Relaxed point defects in In2AsP (P-4m2)

Each is one defect in a periodic cell, named by the atoms that it adds and removes. Nearby atoms may have rearranged, and its site needn't be the most stable one. Unless it was free, the lattice is the bulk crystal's, which may come from another functional.

One interstitial Cu atom (As16CuIn32P16), relaxed in r2SCAN+rVV10 with the lattice free:
65
Lattice="-8.4829 -8.4797 0.0005 -8.4829 8.4797 0.0006 0.0008 25.4391 -12.0056" pbc="T T T"
As -8.486 16.959 -11.978
As -12.781 25.439 -11.976
As -8.516 25.439 -11.987
As -4.267 25.439 -11.988
In -8.56 14.797 -10.447
In -12.759 19.077 -10.443
In -8.56 19.121 -10.447
In -4.223 19.122 -10.447
In -12.706 23.276 -10.446
In -8.507 23.322 -10.443
In -4.276 23.322 -10.444
In -8.507 27.557 -10.443
Cu -6.394 16.959 -10.273
P -10.649 14.84 -8.98
P -6.392 14.88 -9.01
P -6.392 19.039 -9.01
P -14.874 19.083 -8.993
P -10.649 19.079 -8.98
P -2.134 19.08 -8.98
P -10.617 23.319 -8.98
P -6.391 23.315 -8.993
In -10.633 12.72 -7.531
In -6.393 12.71 -7.526
In -14.874 16.959 -7.54
In -10.642 16.959 -7.538
In -2.142 16.959 -7.539
In -10.633 21.199 -7.531
In -6.393 21.208 -7.526
In -6.392 16.959 -7.421
As -12.72 8.48 -5.963
As -8.509 8.48 -5.994
As -4.275 8.48 -5.994
As -12.752 12.704 -5.989
As -8.516 12.736 -5.988
As -4.269 12.735 -5.99
As -0.033 12.703 -5.989
As -8.547 16.959 -5.963
In -8.511 6.357 -4.456
In -4.273 6.356 -4.456
In -8.511 10.603 -4.456
In -4.273 10.603 -4.456
In -8.518 2.122 -4.419
In -12.75 6.358 -4.42
In -12.75 10.602 -4.42
In -8.518 14.838 -4.419
P -10.649 2.123 -2.984
P -6.392 2.116 -2.981
P -6.392 6.348 -3.004
P -14.875 6.363 -2.981
P -10.618 6.356 -2.986
P -2.166 6.357 -2.985
P -10.618 10.603 -2.986
P -6.392 10.611 -3.004
In -6.392 8.48 -1.59
In -10.624 0 -1.542
In -6.392 0 -1.527
In -14.875 4.239 -1.543
In -10.634 4.24 -1.536
In -6.392 4.241 -1.544
In -2.151 4.239 -1.536
In -10.644 8.48 -1.544
As -8.509 -4.224 0.001
As -4.276 -4.224 0.001
As -8.509 4.224 0.001
As -4.276 4.224 0.001
